Relaxed point defects in Cd2Ta2O7 (Fd-3m)

Each is one defect in a periodic cell, named by the atoms that it adds and removes. Nearby atoms may have rearranged, and its site needn't be the most stable one. Unless it was free, the lattice is the bulk crystal's, which may come from another functional.

Ge in place of one Cd atom (Cd15GeO56Ta16), loosely relaxed in r2SCAN:
88
Lattice="0 10.3915 0 -10.3915 0 0 0 0 10.3915" pbc="T T T"
Ta -2.633 2.615 0.007
Cd -7.735 2.664 0.084
O -1.286 3.874 0.683
O -6.519 9.112 0.673
O -5.859 1.326 1.307
O -1.983 1.284 1.28
O -3.88 3.327 1.337
O -9.08 4.546 1.334
O -7.038 6.505 1.328
O -3.876 6.516 1.297
O -0.708 6.466 1.275
O -9.08 8.403 1.28
O -3.938 9.683 1.282
O -8.933 1.489 1.442
O -1.391 9.01 1.888
O -6.487 3.909 1.962
Cd -7.811 0.028 2.573
Cd -10.349 2.625 2.611
Ta -5.182 2.604 2.622
Ta -7.783 5.24 2.619
Cd -2.569 5.216 2.579
Cd -5.199 7.824 2.562
Ta -0.005 7.81 2.551
Ta -2.603 10.383 2.573
O -3.912 1.276 3.329
O -9.1 6.514 3.34
O -9.718 9.135 3.823
O -1.301 0.691 3.857
O -6.481 1.891 3.939
O -4.466 3.878 3.948
O -1.287 3.901 3.884
O -6.497 5.933 3.95
O -1.294 7.056 3.882
O -6.517 9.108 3.86
O -3.339 9.079 3.894
O -8.489 3.939 3.956
O -9.105 1.329 4.541
O -3.891 6.476 4.495
Cd -5.204 0.019 5.122
Cd -10.372 5.244 5.123
Ta -0.005 0.005 5.175
Ta -7.783 2.611 5.199
Cd -2.604 2.605 5.165
Ta -5.191 5.196 5.211
Cd -7.801 7.802 5.164
Ta -2.591 7.785 5.151
O -6.486 3.896 5.949
O -1.291 9.077 5.874
O -3.955 1.331 6.444
O -9.073 9.636 6.42
O -7.128 1.306 6.539
O -0.766 1.299 6.459
O -3.891 4.518 6.536
O -9.069 6.473 6.473
O -5.869 6.486 6.538
O -1.864 6.481 6.473
O -3.868 8.488 6.496
O -9.08 3.274 6.56
O -1.329 3.851 7.137
O -6.484 9.079 7.081
Cd -10.388 7.773 7.721
Cd -2.695 10.381 7.662
Cd -5.215 2.621 7.789
Ta -0.015 2.59 7.766
Cd -7.765 5.208 7.798
Ta -2.581 5.232 7.796
Ta -5.168 7.804 7.797
Ta -7.799 10.347 7.771
O -9.301 1.072 8.479
O -3.82 6.556 8.545
O -8.499 8.981 9.015
O -1.294 9.194 8.96
O -6.592 0.702 9.12
O -1.294 1.764 9.141
O -9.695 3.776 9.148
O -6.478 3.918 9.118
O -3.279 3.941 9.118
O -1.218 5.934 9.053
O -6.412 7.074 9.13
O -4.47 9.156 9.06
O -3.971 1.372 9.647
O -9.001 6.391 9.662
Ge -0.188 0.146 9.94
Ta -5.22 0.026 10.376
Ta -10.368 5.172 10.382
Cd -5.183 5.251 10.385
Ta -7.788 7.78 10.37
Cd -2.578 7.835 10.381

Ge in place of one Cd atom (Cd15GeO56Ta16, charge +1, atomic moments summing to 0.8 μB), loosely relaxed in r2SCAN:
88
Lattice="0 10.3915 0 -10.3915 0 0 0 0 10.3915" pbc="T T T"
Ta -2.652 2.64 0.045
Cd -5.193 5.259 0.015
Cd -2.543 7.88 0.038
O -1.282 3.885 0.72
O -6.525 9.127 0.674
O -9.277 1.274 1.055
O -5.971 1.333 1.296
O -1.932 1.291 1.308
O -9.08 4.454 1.339
O -7.043 6.502 1.334
O -3.868 6.527 1.306
O -0.67 6.479 1.251
O -9.06 8.449 1.281
O -3.951 9.716 1.287
O -3.886 3.309 1.367
O -6.494 3.904 1.939
O -1.402 9.008 1.889
Ta -0.004 7.808 2.538
Cd -7.888 10.315 2.465
Ta -5.221 2.584 2.628
Cd -0.067 2.596 2.556
Ta -7.792 5.224 2.612
Cd -2.589 5.232 2.611
Cd -5.2 7.812 2.576
Ta -2.611 10.38 2.582
O -3.946 1.257 3.306
O -9.098 6.516 3.313
O -9.712 9.15 3.805
O -6.53 9.1 3.846
O -1.34 0.705 3.893
O -6.507 1.865 3.933
O -1.311 3.907 3.901
O -1.284 7.062 3.871
O -3.333 9.07 3.9
O -8.507 3.945 3.955
O -4.505 3.851 3.961
O -6.504 5.908 3.951
O -9.14 1.346 4.44
O -3.881 6.46 4.504
Cd -10.37 5.264 5.114
Cd -7.796 7.788 5.147
Cd -5.195 10.382 5.12
Ta -0.003 0.006 5.166
Ta -7.801 2.601 5.173
Cd -2.635 2.605 5.164
Ta -5.197 5.191 5.218
Ta -2.576 7.778 5.159
O -6.505 3.887 5.93
O -1.262 9.059 5.88
O -9.058 9.671 6.41
O -7.186 1.317 6.54
O -3.943 1.309 6.455
O -0.733 1.263 6.508
O -9.097 3.269 6.545
O -1.851 6.45 6.459
O -9.064 6.493 6.476
O -3.833 8.486 6.511
O -3.9 4.511 6.559
O -5.859 6.49 6.552
O -6.447 9.101 7.082
O -1.35 3.812 7.178
Cd -2.644 0.008 7.716
Ta -0.009 2.608 7.748
Cd -5.205 2.631 7.767
Cd -7.738 5.226 7.773
Ta -2.58 5.248 7.804
Cd -10.338 7.822 7.772
Ta -5.139 7.808 7.806
Ta -7.776 10.326 7.762
O -9.301 1.05 8.586
O -3.777 6.585 8.564
O -1.172 5.912 9.032
O -8.476 8.942 8.983
O -6.59 0.728 9.108
O -6.454 3.937 9.093
O -3.25 3.952 9.148
O -6.376 7.088 9.148
O -4.467 9.184 9.062
O -1.178 9.308 9.092
O -1.216 1.771 9.241
O -9.656 3.758 9.153
O -3.957 1.384 9.673
O -8.97 6.366 9.689
Ge -0.073 0.39 10.007
Ta -5.225 0.041 10.377
Cd -7.758 2.646 10.381
Ta -10.354 5.155 10.379
Ta -7.774 7.767 10.368

Ge in place of one Cd atom (Cd15GeO56Ta16, charge +2), loosely relaxed in HSE06:
88
Lattice="0 10.3915 0 -10.3915 0 0 0 0 10.3915" pbc="T T T"
Ta -5.287 0.036 0.045
Ta -10.368 5.109 0.009
Ta -7.798 7.735 0.016
Cd -5.258 5.243 0.057
Cd -2.619 7.856 0.109
O -1.268 3.776 0.686
O -6.516 9.055 0.725
O -9.548 1.2 0.849
O -1.824 1.08 0.939
O -9.046 4.338 1.306
O -7.075 6.41 1.306
O -3.901 6.485 1.348
O -3.934 9.718 1.274
O -3.862 3.309 1.375
O -0.637 6.338 1.374
O -9.022 8.409 1.375
O -5.999 1.225 1.48
O -1.376 8.9 1.857
O -6.431 3.847 1.96
Cd -0.102 2.607 2.524
Ta -2.537 10.35 2.508
Ta -7.785 5.138 2.608
Ta -10.388 7.732 2.585
Cd -5.194 7.748 2.631
Cd -7.809 10.156 2.587
Ta -5.182 2.563 2.681
Cd -2.609 5.22 2.656
O -3.704 1.363 3.177
O -9.103 6.388 3.315
O -1.118 0.691 3.644
O -8.426 3.81 3.911
O -1.295 3.926 3.91
O -6.488 5.86 3.925
O -9.671 9.025 3.889
O -6.451 9.017 3.948
O -3.23 9.158 3.878
O -4.46 3.9 3.971
O -1.269 7.103 3.966
O -6.279 1.847 4.117
O -8.917 1.205 4.397
O -3.882 6.555 4.545
Ta -10.348 0.018 5.11
Cd -10.357 5.253 5.135
Ta -7.725 2.558 5.208
Cd -2.635 2.65 5.163
Ta -5.186 5.225 5.222
Cd -7.779 7.747 5.196
Ta -2.579 7.856 5.198
Cd -5.183 10.342 5.232
O -6.461 3.911 5.936
O -1.314 9.222 5.878
O -0.687 1.428 6.286
O -3.936 1.361 6.466
O -9.065 3.311 6.482
O -9.056 6.484 6.496
O -5.854 6.563 6.529
O -3.885 8.575 6.508
O -9.117 9.714 6.466
O -3.862 4.624 6.571
O -1.831 6.638 6.576
O -7.227 1.368 6.687
O -1.309 3.969 7.157
O -6.508 9.17 7.171
Ta -0.026 2.678 7.641
Cd -2.667 0.052 7.724
Cd -5.234 2.654 7.765
Cd -7.745 5.221 7.785
Ta -2.579 5.36 7.823
Cd -10.282 7.84 7.803
Ta -5.191 7.864 7.823
Ta -7.886 10.352 7.862
O -9.468 1.077 8.571
O -3.79 6.674 8.581
O -1.383 1.865 9.017
O -8.527 8.91 9.027
O -9.69 3.778 9.095
O -6.481 3.936 9.096
O -3.255 4.005 9.13
O -1.217 5.96 9.147
O -6.408 7.114 9.145
O -4.517 9.249 9.076
O -6.753 0.714 9.275
O -1.121 9.527 9.272
O -4.113 1.453 9.719
O -9.007 6.352 9.743
Ge -0.376 0.631 10.02
Cd -7.866 2.619 10.294
Ta -2.745 2.684 10.378

Ge in place of one Cd atom (Cd15GeO56Ta16, charge +1, atomic moments summing to 0.8 μB), loosely relaxed in HSE06:
88
Lattice="0 10.3915 0 -10.3915 0 0 0 0 10.3915" pbc="T T T"
Cd -5.194 5.26 0.014
Cd -2.55 7.879 0.049
Ta -2.651 2.641 0.053
O -1.284 3.889 0.708
O -6.526 9.129 0.661
O -9.27 1.273 1.057
O -0.661 6.484 1.243
O -5.97 1.336 1.294
O -1.949 1.295 1.317
O -9.081 4.467 1.341
O -7.053 6.5 1.335
O -3.871 6.523 1.308
O -9.06 8.439 1.277
O -3.953 9.728 1.285
O -3.89 3.299 1.368
O -1.403 9.009 1.898
O -6.498 3.903 1.953
Ta -0.005 7.809 2.535
Cd -7.879 10.298 2.472
Ta -5.226 2.583 2.631
Cd -0.078 2.601 2.553
Ta -7.794 5.225 2.615
Cd -2.588 5.233 2.611
Cd -5.2 7.811 2.574
Ta -2.617 10.378 2.585
O -3.955 1.253 3.295
O -9.101 6.516 3.3
O -9.723 9.153 3.799
O -1.345 0.692 3.894
O -6.517 1.875 3.932
O -1.315 3.907 3.902
O -1.283 7.071 3.868
O -6.522 9.093 3.852
O -3.324 9.064 3.902
O -4.519 3.849 3.962
O -8.5 3.944 3.957
O -6.503 5.896 3.954
O -9.145 1.352 4.445
O -3.881 6.457 4.516
Cd -10.372 5.264 5.11
Cd -7.797 7.787 5.142
Cd -5.194 10.384 5.118
Ta -0.003 0.005 5.162
Ta -7.804 2.602 5.174
Cd -2.637 2.603 5.16
Ta -5.197 5.189 5.221
Ta -2.573 7.773 5.157
O -6.51 3.887 5.923
O -1.256 9.053 5.867
O -9.054 9.684 6.405
O -7.195 1.319 6.54
O -3.943 1.31 6.455
O -0.72 1.259 6.511
O -9.101 3.255 6.549
O -1.858 6.445 6.457
O -9.06 6.489 6.47
O -3.826 8.474 6.512
O -3.901 4.519 6.563
O -5.847 6.492 6.554
O -6.44 9.105 7.09
O -1.353 3.803 7.188
Cd -2.645 0.009 7.709
Cd -5.204 2.631 7.767
Ta -0.01 2.606 7.752
Cd -7.737 5.229 7.776
Ta -2.58 5.246 7.804
Cd -10.326 7.821 7.762
Ta -5.135 7.809 7.807
Ta -7.773 10.327 7.759
O -9.295 1.052 8.584
O -3.773 6.586 8.554
O -1.17 5.906 9.03
O -8.461 8.944 8.983
O -6.591 0.719 9.106
O -9.669 3.763 9.149
O -6.452 3.938 9.091
O -6.373 7.102 9.149
O -4.474 9.189 9.062
O -1.172 9.313 9.092
O -1.213 1.771 9.249
O -3.237 3.952 9.153
O -3.954 1.386 9.687
O -8.971 6.373 9.699
Ge -0.064 0.393 10.006
Ta -5.228 0.044 10.377
Cd -7.759 2.656 10.376
Ta -10.352 5.156 10.379
Ta -7.771 7.766 10.37

Ge in place of one Cd atom (Cd15GeO56Ta16), loosely relaxed in HSE06:
88
Lattice="0 10.3915 0 -10.3915 0 0 0 0 10.3915" pbc="T T T"
Ta -2.631 2.614 0.011
Cd -5.187 5.246 0.003
Cd -2.593 7.825 -0.001
Cd -7.735 2.666 0.093
O -1.28 3.868 0.674
O -6.527 9.12 0.661
O -5.846 1.333 1.31
O -1.99 1.28 1.278
O -3.875 3.319 1.344
O -9.077 4.562 1.342
O -7.047 6.512 1.336
O -3.883 6.511 1.304
O -0.701 6.466 1.265
O -9.087 8.403 1.265
O -3.945 9.691 1.275
O -8.901 1.519 1.478
O -1.403 9 1.88
O -6.477 3.923 1.982
Ta -0.007 7.813 2.541
Cd -7.812 0.034 2.572
Cd -10.343 2.625 2.612
Ta -5.182 2.606 2.628
Ta -7.782 5.245 2.627
Cd -2.569 5.215 2.58
Cd -5.202 7.823 2.565
Ta -2.608 10.378 2.569
O -3.915 1.271 3.318
O -9.1 6.523 3.327
O -1.304 0.675 3.846
O -9.732 9.143 3.805
O -1.285 3.9 3.883
O -1.294 7.064 3.874
O -6.52 9.111 3.857
O -3.332 9.072 3.889
O -6.478 1.91 3.952
O -4.475 3.876 3.96
O -8.474 3.952 3.974
O -6.495 5.925 3.962
O -3.889 6.471 4.508
O -9.109 1.338 4.557
Cd -5.208 0.016 5.121
Cd -10.371 5.243 5.12
Ta -2.588 7.78 5.149
Ta -0.006 0.007 5.168
Ta -7.785 2.613 5.209
Cd -2.605 2.604 5.159
Ta -5.19 5.195 5.222
Cd -7.799 7.801 5.157
O -1.287 9.072 5.854
O -6.486 3.898 5.952
O -3.96 1.334 6.437
O -9.072 9.64 6.407
O -7.141 1.306 6.545
O -0.765 1.294 6.452
O -3.89 4.529 6.547
O -9.062 6.469 6.464
O -5.855 6.487 6.548
O -1.865 6.474 6.466
O -3.86 8.48 6.494
O -9.083 3.26 6.572
O -1.332 3.843 7.148
O -6.475 9.084 7.085
Cd -2.703 10.385 7.646
Cd -10.38 7.766 7.703
Cd -5.218 2.621 7.792
Ta -0.021 2.579 7.771
Cd -7.764 5.206 7.8
Ta -2.573 5.233 7.8
Ta -5.161 7.809 7.799
Ta -7.803 10.342 7.769
O -9.3 1.068 8.47
O -3.804 6.568 8.536
O -1.299 9.196 8.945
O -1.203 5.929 9.047
O -8.494 8.961 8.998
O -6.603 0.688 9.121
O -1.309 1.751 9.136
O -6.478 3.917 9.123
O -3.262 3.951 9.129
O -6.4 7.087 9.138
O -4.477 9.17 9.056
O -9.711 3.767 9.152
O -3.981 1.385 9.657
O -8.99 6.383 9.67
Ge -0.218 0.112 9.919
Ta -5.226 0.033 10.375
Ta -10.363 5.167 10.381
Ta -7.786 7.779 10.369

Ti in place of one Cd atom (Cd15O56Ta16Ti, charge +2), loosely relaxed in r2SCAN:
88
Lattice="0 10.3915 0 -10.3915 0 0 0 0 10.3915" pbc="T T T"
Ta -2.509 2.535 0.037
Cd -5.183 5.213 0.042
Ta -7.869 7.897 0.054
Cd -2.508 7.865 0.126
O -1.177 3.843 0.674
O -6.53 9.2 0.688
O -9.291 1.133 0.956
O -5.88 1.413 1.13
O -8.959 4.504 1.096
O -3.792 3.256 1.293
O -3.883 6.505 1.333
O -7.145 6.582 1.28
O -3.926 9.692 1.337
O -1.828 1.272 1.39
O -0.684 6.426 1.384
O -9.083 8.557 1.467
O -6.406 3.967 1.834
O -1.408 8.952 1.967
Ta -7.786 5.207 2.538
Cd -0.084 2.549 2.56
Ta -5.161 2.597 2.554
Cd -2.599 5.212 2.63
Cd -5.176 7.788 2.625
Cd -7.836 10.305 2.588
Ta -2.591 10.361 2.633
Ta -0.018 7.771 2.669
O -3.932 1.268 3.287
O -9.124 6.405 3.307
O -6.544 1.825 3.744
O -8.549 3.786 3.698
O -4.502 3.875 3.881
O -1.325 3.879 3.893
O -6.509 5.875 3.864
O -6.499 9.056 3.901
O -1.346 0.65 3.978
O -1.31 7.042 3.999
O -3.338 9.087 3.967
O -9.739 8.975 4.06
O -9.125 1.198 4.386
O -3.92 6.477 4.537
Ta -7.814 2.566 5.031
Cd -0.032 5.232 5.138
Cd -5.16 10.365 5.136
Cd -2.638 2.595 5.173
Ta -5.22 5.173 5.19
Cd -7.791 7.738 5.178
Ta -2.628 7.785 5.241
Ta -0.023 10.369 5.267
O -6.552 3.839 5.785
O -1.355 9.095 6.021
O -7.154 1.264 6.384
O -9.133 3.242 6.353
O -3.923 1.292 6.464
O -3.955 4.464 6.524
O -5.959 6.442 6.511
O -9.112 6.473 6.472
O -0.728 1.301 6.557
O -1.943 6.512 6.601
O -3.953 8.461 6.552
O -9.159 9.694 6.63
O -1.355 3.903 7.074
O -6.551 9.038 7.083
Ta -7.686 0.026 7.72
Ta -10.381 2.734 7.693
Cd -2.592 0.025 7.775
Cd -5.157 2.629 7.763
Cd -7.77 5.238 7.766
Ta -2.667 5.198 7.839
Ta -5.229 7.737 7.829
Cd -10.386 7.813 7.774
O -9.054 1.371 8.515
O -4.09 6.331 8.559
O -9.677 4.088 8.92
O -6.349 0.736 8.958
O -6.44 3.954 9.045
O -3.182 3.756 9.072
O -6.669 7.226 9.07
O -4.45 8.989 9.143
O -0.984 1.799 9.244
O -1.441 5.972 9.192
O -1.004 9.412 9.252
O -8.618 9.45 9.304
O -3.687 1.163 9.66
O -9.264 6.745 9.682
Ti -10.088 0.343 9.836
Cd -7.685 2.688 10.388
Ta -0.006 5.251 10.367
Ta -5.144 10.386 10.366

Ti in place of one Cd atom (Cd15O56Ta16Ti, charge +2), loosely relaxed in HSE06:
88
Lattice="0 10.3915 0 -10.3915 0 0 0 0 10.3915" pbc="T T T"
Ta -2.507 2.533 0.038
Cd -5.181 5.214 0.039
Ta -7.868 7.895 0.051
Cd -2.514 7.861 0.144
O -1.181 3.847 0.665
O -6.531 9.2 0.676
O -9.3 1.117 0.925
O -5.875 1.408 1.133
O -8.97 4.512 1.11
O -3.793 3.243 1.291
O -3.888 6.501 1.34
O -7.153 6.584 1.281
O -3.927 9.702 1.335
O -1.839 1.277 1.397
O -0.68 6.431 1.378
O -9.083 8.545 1.46
O -6.412 3.964 1.836
O -1.409 8.958 1.978
Ta -7.786 5.207 2.541
Ta -5.168 2.598 2.553
Cd -0.101 2.555 2.568
Cd -2.602 5.211 2.633
Cd -5.178 7.785 2.627
Cd -7.832 10.286 2.594
Ta -2.595 10.364 2.632
Ta -0.02 7.773 2.663
O -3.941 1.267 3.274
O -9.126 6.407 3.294
O -6.55 1.836 3.743
O -8.539 3.793 3.707
O -4.519 3.873 3.881
O -1.331 3.886 3.899
O -6.512 5.862 3.868
O -6.495 9.05 3.906
O -1.355 0.643 3.982
O -1.311 7.054 3.999
O -9.751 8.985 4.046
O -3.33 9.087 3.971
O -9.134 1.204 4.39
O -3.922 6.475 4.55
Ta -7.817 2.566 5.03
Cd -0.032 5.234 5.138
Cd -5.156 10.364 5.135
Cd -2.642 2.6 5.173
Ta -5.22 5.173 5.195
Cd -7.788 7.735 5.177
Ta -2.628 7.785 5.242
Ta -0.027 10.37 5.263
O -6.554 3.835 5.779
O -1.356 9.094 6.016
O -7.165 1.263 6.383
O -9.134 3.234 6.36
O -3.921 1.295 6.461
O -3.954 4.478 6.529
O -5.945 6.439 6.518
O -9.108 6.473 6.468
O -0.716 1.301 6.555
O -1.955 6.509 6.598
O -3.953 8.45 6.553
O -9.153 9.701 6.613
O -1.353 3.9 7.092
O -6.551 9.035 7.1
Ta -7.688 0.024 7.717
Ta -10.381 2.728 7.698
Cd -2.589 0.037 7.773
Cd -5.154 2.631 7.759
Cd -7.768 5.239 7.763
Ta -2.662 5.202 7.842
Ta -5.223 7.738 7.832
Cd -10.371 7.812 7.771
O -9.055 1.364 8.51
O -4.072 6.344 8.559
O -9.684 4.074 8.932
O -6.354 0.726 8.959
O -6.437 3.956 9.04
O -3.173 3.761 9.078
O -6.657 7.226 9.076
O -4.453 8.995 9.142
O -0.982 1.794 9.244
O -1.428 5.97 9.185
O -8.616 9.44 9.288
O -0.98 9.43 9.255
O -3.697 1.175 9.668
O -9.245 6.726 9.689
Ti -10.077 0.343 9.818
Cd -7.679 2.696 10.378
Ta -0.004 5.248 10.368
Ta -5.146 10.389 10.364

Ti in place of one Cd atom (Cd15O56Ta16Ti, charge +1, atomic moments summing to 0.9 μB), loosely relaxed in HSE06:
88
Lattice="0 10.3915 0 -10.3915 0 0 0 0 10.3915" pbc="T T T"
Ta -2.529 2.556 0.016
Cd -5.171 5.228 0.015
Ta -7.841 7.868 0.023
Cd -2.493 7.895 0.07
O -1.222 3.874 0.681
O -6.506 9.159 0.686
O -9.211 1.186 1.048
O -5.897 1.374 1.183
O -9.006 4.493 1.165
O -3.828 3.266 1.295
O -3.867 6.526 1.303
O -0.678 6.465 1.335
O -7.127 6.554 1.29
O -3.906 9.712 1.31
O -1.871 1.313 1.393
O -9.061 8.513 1.429
O -6.437 3.945 1.853
O -1.366 9.01 1.966
Ta -5.172 2.603 2.562
Cd -0.06 2.573 2.569
Ta -7.785 5.21 2.554
Cd -2.588 5.217 2.598
Cd -5.178 7.805 2.594
Ta -0.007 7.784 2.635
Cd -7.815 10.331 2.573
Ta -2.591 10.381 2.618
O -3.944 1.268 3.287
O -9.127 6.419 3.296
O -6.54 1.859 3.784
O -8.526 3.82 3.762
O -4.52 3.874 3.892
O -1.322 3.894 3.894
O -6.518 5.865 3.885
O -6.497 9.067 3.895
O -3.332 9.081 3.935
O -1.346 0.667 3.963
O -1.315 7.058 3.953
O -9.728 9.012 4.001
O -9.129 1.23 4.405
O -3.924 6.471 4.518
Ta -7.813 2.574 5.076
Cd -0.022 5.234 5.148
Cd -5.161 10.376 5.141
Cd -2.625 2.595 5.178
Ta -5.217 5.177 5.199
Cd -7.796 7.761 5.18
Ta -2.622 7.785 5.209
Ta -0.018 10.373 5.241
O -6.544 3.848 5.815
O -1.344 9.084 5.94
O -7.155 1.263 6.409
O -9.133 3.242 6.394
O -3.908 1.291 6.477
O -0.707 1.288 6.54
O -3.945 4.472 6.519
O -9.108 6.486 6.481
O -5.938 6.451 6.511
O -1.951 6.488 6.546
O -3.946 8.452 6.52
O -9.142 9.701 6.578
O -1.35 3.875 7.104
O -6.554 9.042 7.109
Ta -7.728 0.021 7.746
Ta -10.382 2.676 7.735
Cd -2.577 0.023 7.788
Cd -5.162 2.621 7.773
Cd -7.777 5.233 7.777
Ta -2.639 5.2 7.821
Cd -10.381 7.818 7.788
Ta -5.212 7.758 7.815
O -9.077 1.333 8.52
O -4.016 6.393 8.529
O -6.394 0.724 8.992
O -9.68 4.021 8.973
O -3.22 3.807 9.087
O -6.444 3.949 9.056
O -1.377 5.932 9.138
O -6.603 7.176 9.083
O -4.478 9.034 9.113
O -1.112 9.287 9.135
O -1.096 1.817 9.213
O -8.583 9.316 9.242
O -3.766 1.223 9.686
O -9.187 6.644 9.696
Ti -10.1 0.305 9.957
Ta -5.165 0.004 10.371
Cd -7.702 2.68 10.387
Ta -10.388 5.227 10.373

V in place of one Cd atom (Cd15O56Ta16V, charge +3), loosely relaxed in r2SCAN:
88
Lattice="0 10.3915 0 -10.3915 0 0 0 0 10.3915" pbc="T T T"
Ta -5.306 0.051 0.025
Ta -10.353 5.065 0.049
Ta -7.786 7.711 0.022
Cd -5.246 5.233 0.086
Cd -2.561 7.699 0.148
O -1.245 3.708 0.72
O -6.501 9.042 0.708
O -9.616 0.899 0.789
O -1.855 1.051 0.826
O -3.917 9.732 1.184
O -7.067 6.399 1.317
O -3.864 3.334 1.374
O -9.041 4.235 1.361
O -0.622 6.269 1.439
O -3.916 6.456 1.387
O -9.009 8.399 1.379
O -6.046 1.225 1.486
O -1.39 8.842 1.814
O -6.426 3.846 1.94
Ta -2.532 10.316 2.47
Cd -0.062 2.686 2.639
Ta -7.763 5.136 2.639
Ta -10.367 7.726 2.599
Cd -5.196 7.747 2.639
Cd -7.809 10.157 2.568
Ta -5.173 2.55 2.68
Cd -2.627 5.206 2.688
O -3.706 1.335 3.124
O -9.071 6.407 3.331
O -1.08 0.734 3.518
O -3.244 9.131 3.811
O -6.454 5.86 3.923
O -6.463 9.02 3.932
O -9.681 9.055 3.887
O -8.431 3.849 3.971
O -4.437 3.882 3.981
O -1.306 3.974 3.964
O -1.23 7.125 4.009
O -6.262 1.849 4.135
O -8.924 1.245 4.371
O -3.85 6.543 4.541
Ta -10.373 0.056 5.089
Ta -7.711 2.549 5.234
Cd -2.645 2.672 5.161
Ta -5.164 5.219 5.229
Cd -10.332 5.262 5.158
Cd -7.762 7.759 5.207
Ta -2.576 7.868 5.193
Cd -5.2 10.342 5.203
O -1.43 9.369 5.844
O -6.422 3.898 5.964
O -0.712 1.535 6.205
O -3.982 1.403 6.413
O -3.946 8.604 6.445
O -9.023 3.322 6.538
O -9.014 6.464 6.49
O -5.851 6.557 6.526
O -9.199 9.754 6.473
O -3.815 4.662 6.582
O -1.79 6.758 6.642
O -7.235 1.335 6.695
O -6.588 9.127 7.147
O -1.238 4.086 7.179
Cd -2.752 0.048 7.615
Ta -0.033 2.697 7.638
Cd -5.247 2.655 7.754
Cd -7.699 5.211 7.766
Ta -2.563 5.401 7.839
Ta -5.199 7.871 7.814
Cd -10.252 7.69 7.866
Ta -7.921 10.316 7.865
O -9.571 1.051 8.548
O -3.74 6.779 8.608
O -1.47 1.851 8.932
O -4.57 9.384 8.95
O -8.567 8.846 9.005
O -6.435 3.969 9.086
O -6.385 7.108 9.15
O -9.678 3.7 9.162
O -3.228 4.085 9.159
O -1.193 6 9.208
O -6.881 0.738 9.323
O -0.966 9.461 9.417
O -4.203 1.54 9.7
O -8.973 6.278 9.767
V -0.414 0.595 9.983
Cd -7.756 2.684 10.339
Ta -2.765 2.696 10.365

V in place of one Cd atom (Cd15O56Ta16V, charge +1, atomic moments summing to 1.9 μB), loosely relaxed in r2SCAN:
88
Lattice="0 10.3915 0 -10.3915 0 0 0 0 10.3915" pbc="T T T"
Ta -5.262 0.026 0.008
Ta -2.631 2.594 0.015
Ta -10.37 5.149 0.004
Cd -5.147 5.172 0.03
Ta -7.752 7.714 0.003
Cd -2.553 7.836 0.039
O -1.304 3.886 0.697
O -6.61 9.163 0.704
O -9.169 1.052 1.05
O -9.283 8.541 1.059
O -0.706 6.482 1.239
O -5.981 1.375 1.28
O -3.935 3.347 1.309
O -3.895 6.523 1.323
O -1.957 1.359 1.381
O -9.118 4.446 1.381
O -7.104 6.575 1.389
O -4.039 9.744 1.387
O -6.508 3.986 1.937
O -1.479 9.035 1.887
Cd -0.096 2.493 2.497
Ta -0.052 7.84 2.519
Ta -2.664 0.017 2.611
Ta -5.227 2.631 2.597
Cd -2.61 5.189 2.593
Cd -5.189 7.806 2.637
Cd -7.808 10.374 2.566
Ta -7.832 5.223 2.653
O -9.104 6.606 3.243
O -3.98 1.315 3.349
O -9.704 9.204 3.72
O -1.313 7.101 3.846
O -1.358 0.695 3.921
O -6.576 1.953 3.869
O -4.514 3.922 3.919
O -1.315 3.871 3.867
O -6.495 9.118 3.911
O -8.551 4.034 4.024
O -6.535 5.948 3.975
O -3.331 9.131 3.975
O -9.163 1.394 4.431
O -3.907 6.52 4.519
Ta -10.388 0.005 5.152
Cd -5.151 0.03 5.168
Ta -7.834 2.644 5.186
Cd -2.613 2.594 5.181
Ta -5.205 5.207 5.216
Cd -0.042 5.196 5.166
Cd -7.801 7.777 5.156
Ta -2.573 7.79 5.183
O -6.512 3.92 5.928
O -1.184 9.018 5.892
O -8.981 9.664 6.35
O -0.697 1.232 6.505
O -7.071 1.316 6.462
O -3.885 1.312 6.521
O -3.887 4.5 6.517
O -9.081 6.46 6.464
O -1.862 6.45 6.457
O -9.067 3.217 6.601
O -5.829 6.506 6.579
O -3.784 8.526 6.574
O -1.293 3.842 7.105
O -6.428 9.093 7.16
Ta -7.735 0.004 7.679
Cd -0.034 7.715 7.732
Cd -2.541 0.042 7.845
Ta -0.032 2.54 7.829
Cd -5.175 2.626 7.801
Cd -7.777 5.163 7.768
Ta -2.57 5.178 7.794
Ta -5.083 7.8 7.825
O -9.237 1.069 8.526
O -3.771 6.549 8.563
O -1.166 5.874 9.015
O -6.555 0.736 9.08
O -1.403 1.872 9.072
O -6.474 3.915 9.102
O -3.3 3.943 9.126
O -8.523 9.091 9.075
O -9.662 3.731 9.193
O -6.404 7.136 9.159
O -4.42 9.133 9.164
O -1.049 9.206 9.21
O -3.968 1.345 9.723
O -8.978 6.371 9.668
V -9.87 10.118 10.06
Cd -7.795 2.571 10.354
